Relaxed structures: MgHg3Te4

In MgHg3Te4, one Hg atom in 12 was replaced by Ga or Ag. All runs used one cell of 32 atoms, in which the atoms and the lattice relaxed.

MgHg3Te4 (P-43m), relaxed in SG4 (VASP):
{"group": "P-43m", "cell": {"a": 6.494}, "sites": [["Hg", "3c", 0, 0.5, 0.5], ["Mg", "1a", 0, 0, 0], ["Te", "4e", 0.2481, 0.2481, 0.7519]]}

MgHg3Te4 (P-43m), relaxed in r2SCAN+SOC (our DFT code):
{"group": "P-43m", "cell": {"a": 6.527}, "sites": [["Hg", "3c", 0, 0.5, 0.5], ["Mg", "1a", 0, 0, 0], ["Te", "4e", 0.2477, 0.2477, 0.7523]]}

Ga substituting for Hg in MgHg3Te4 (P-43m), 1 in 12, relaxed in r2SCAN (our DFT code):
{"group": "I-42m", "cell": {"a": 13.077, "c": 13.088}, "sites": [["Ga", "2b", 0, 0, 0.5], ["Hg", "2a", 0, 0, 0], ["Hg", "4c", 0, 0.5, 0], ["Hg", "16j", 0.004, 0.2497, 0.2502], ["Mg", "8i", 0.2469, 0.2469, 0.4985], ["Te", "8i", 0.1184, 0.1184, 0.6181], ["Te", "8i", 0.1283, 0.1283, 0.1209], ["Te", "16j", 0.1254, 0.3718, 0.8758]]}

Ga substituting for Hg in MgHg3Te4 (P-43m), 1 in 12, relaxed in PBEsol (our DFT code):
{"group": "I-42m", "cell": {"a": 12.978, "c": 12.965}, "sites": [["Ga", "2b", 0, 0, 0.5], ["Hg", "2a", 0, 0, 0], ["Hg", "4c", 0, 0.5, 0], ["Hg", "16j", 0.0039, 0.2495, 0.2507], ["Mg", "8i", 0.2472, 0.2472, 0.4985], ["Te", "8i", 0.1187, 0.1187, 0.6194], ["Te", "8i", 0.1275, 0.1275, 0.1216], ["Te", "16j", 0.1246, 0.3722, 0.8753]]}

Ga substituting for Hg in MgHg3Te4 (P-43m), 1 in 12, relaxed in SG4 (VASP):
{"group": "I-42m", "cell": {"a": 12.974, "c": 12.965}, "sites": [["Ga", "2b", 0, 0, 0.5], ["Hg", "2a", 0, 0, 0], ["Hg", "4c", 0, 0.5, 0], ["Hg", "16j", 0.0041, 0.2494, 0.2508], ["Mg", "8i", 0.247, 0.247, 0.4985], ["Te", "8i", 0.1186, 0.1186, 0.6193], ["Te", "8i", 0.1278, 0.1278, 0.1213], ["Te", "16j", 0.1246, 0.372, 0.8754]]}

Ga substituting for Hg in MgHg3Te4 (P-43m), 1 in 12, relaxed in r2SCAN+SOC (our DFT code):
{"group": "I-42m", "cell": {"a": 13.047, "c": 13.051}, "sites": [["Ga", "2b", 0, 0, 0.5], ["Hg", "2a", 0, 0, 0], ["Hg", "4c", 0, 0.5, 0], ["Hg", "16j", 0.0038, 0.2498, 0.2502], ["Mg", "8i", 0.2472, 0.2472, 0.4986], ["Te", "8i", 0.1187, 0.1187, 0.6188], ["Te", "8i", 0.1278, 0.1278, 0.1214], ["Te", "16j", 0.1251, 0.3722, 0.8756]]}

Ga substituting for Hg in MgHg3Te4 (P-43m), 1 in 12, relaxed in HSE06 (VASP):
{"group": "I-42m", "cell": {"a": 13.06, "c": 13.069}, "sites": [["Ga", "2b", 0, 0, 0.5], ["Hg", "2a", 0, 0, 0], ["Hg", "4c", 0, 0.5, 0], ["Hg", "16j", 0.0038, 0.2497, 0.2502], ["Mg", "8i", 0.2473, 0.2473, 0.4984], ["Te", "8i", 0.1187, 0.1187, 0.6183], ["Te", "8i", 0.128, 0.128, 0.1213], ["Te", "16j", 0.1254, 0.372, 0.8757]]}

Ag substituting for Hg in MgHg3Te4 (P-43m), 1 in 12, relaxed in r2SCAN (our DFT code):
{"group": "I-42m", "cell": {"a": 13.063, "c": 13.025}, "sites": [["Ag", "2b", 0, 0, 0.5], ["Hg", "2a", 0, 0, 0], ["Hg", "4c", 0, 0.5, 0], ["Hg", "16j", 0.0037, 0.2478, 0.7471], ["Mg", "8i", 0.2494, 0.2494, 0.0017], ["Te", "8i", 0.1244, 0.1244, 0.6188], ["Te", "8i", 0.1256, 0.1256, 0.1258], ["Te", "16j", 0.1263, 0.3734, 0.376]]}

Ag substituting for Hg in MgHg3Te4 (P-43m), 1 in 12, relaxed in PBEsol (our DFT code):
{"group": "I-42m", "cell": {"a": 12.949, "c": 12.914}, "sites": [["Ag", "2b", 0, 0, 0.5], ["Hg", "2a", 0, 0, 0], ["Hg", "4c", 0, 0.5, 0], ["Hg", "16j", 0.0036, 0.248, 0.7472], ["Mg", "8i", 0.2496, 0.2496, 0.002], ["Te", "8i", 0.123, 0.123, 0.6188], ["Te", "8i", 0.1251, 0.1251, 0.1263], ["Te", "16j", 0.1258, 0.3738, 0.3754]]}

Ag substituting for Hg in MgHg3Te4 (P-43m), 1 in 12, relaxed in SG4 (VASP):
{"group": "I-42m", "cell": {"a": 12.95, "c": 12.912}, "sites": [["Ag", "2b", 0, 0, 0.5], ["Hg", "2a", 0, 0, 0], ["Hg", "4c", 0, 0.5, 0], ["Hg", "16j", 0.0038, 0.2479, 0.7471], ["Mg", "8i", 0.2495, 0.2495, 0.0021], ["Te", "8i", 0.1231, 0.1231, 0.6184], ["Te", "8i", 0.1251, 0.1251, 0.1264], ["Te", "16j", 0.1259, 0.3737, 0.3756]]}

Ag substituting for Hg in MgHg3Te4 (P-43m), 1 in 12, relaxed in r2SCAN+SOC (our DFT code):
{"group": "I-42m", "cell": {"a": 13.027, "c": 13.004}, "sites": [["Ag", "2b", 0, 0, 0.5], ["Hg", "2a", 0, 0, 0], ["Hg", "4c", 0, 0.5, 0], ["Hg", "16j", 0.0037, 0.248, 0.7476], ["Mg", "8i", 0.2496, 0.2496, 0.0017], ["Te", "8i", 0.1243, 0.1243, 0.6197], ["Te", "8i", 0.1254, 0.1254, 0.1258], ["Te", "16j", 0.1258, 0.3735, 0.3758]]}

Ag substituting for Hg in MgHg3Te4 (P-43m), 1 in 12, relaxed in HSE06 (VASP):
{"group": "I-42m", "cell": {"a": 13.061, "c": 12.974}, "sites": [["Ag", "2b", 0, 0, 0.5], ["Hg", "2a", 0, 0, 0], ["Hg", "4c", 0, 0.5, 0], ["Hg", "16j", 0.0034, 0.2481, 0.7474], ["Mg", "8i", 0.2495, 0.2495, 0.0019], ["Te", "8i", 0.1247, 0.1247, 0.6195], ["Te", "8i", 0.1255, 0.1255, 0.1257], ["Te", "16j", 0.1261, 0.3735, 0.376]]}
